Relaxed structures: Fm-3m Ca(111) on Fm-3m LaH2(111)

1 cell of Ca(111) on 1 of LaH2(111), with [1-10] along [10-1]; the film is strained by +1.7% and +1.7% in the plane and −0.4% along its normal. The learned potential PET-MAD placed the film on the substrate, for up to three pairs of terminations. DFT then relaxed up to 6 Å on each side of the interface, with the rest of the substrate held and the rest of the film rigid, and the same atoms of each slab alone.

The interface (4 Ca, 8 H and 4 La atoms), relaxed in r2SCAN+rVV10:
16
Lattice="3.9957 0 0 -1.9978 3.4604 0 0 0 38.4" pbc="T T F"
H -0.004 2.307 7.593
La 1.997 3.458 8.487
H 1.988 1.149 9.206
H -0.001 0.002 10.828
La 2 1.153 11.677
H 0 2.307 12.495
H 1.998 1.153 14.126
La -0.001 2.308 14.94
H -0.001 0.001 15.778
H 0.008 2.306 17.383
La -1.987 3.458 18.193
H 2.006 1.152 18.982
Ca 2.007 1.154 21.298
Ca 0.012 0.004 24.492
Ca 0.002 2.32 27.656
Ca 1.997 1.176 30.778

The slab of Fm-3m LaH2(111) alone (8 H and 4 La atoms), relaxed in r2SCAN+rVV10:
12
Lattice="3.9957 0 0 -1.9978 3.4604 0 0 0 25.6" pbc="T T F"
H -0.004 2.307 7.099
La 1.997 3.458 7.993
H 1.988 1.149 8.712
H -0.001 0.002 10.334
La 2 1.153 11.183
H 0 2.307 12.001
H 1.998 1.153 13.632
La -0.001 2.308 14.452
H -0.001 0.001 15.275
H 0.003 2.307 16.908
La -1.994 3.46 17.602
H 2.004 1.152 18.521

The strained slab of Fm-3m Ca(111) alone (4 Ca atoms), relaxed in r2SCAN+rVV10:
4
Lattice="3.9957 0 0 -1.9978 3.4604 0 0 0 23.04" pbc="T T F"
Ca 1.99 1.144 6.819
Ca 3.993 0.002 9.924
Ca 0.006 2.317 13.1
Ca 2.001 1.173 16.221
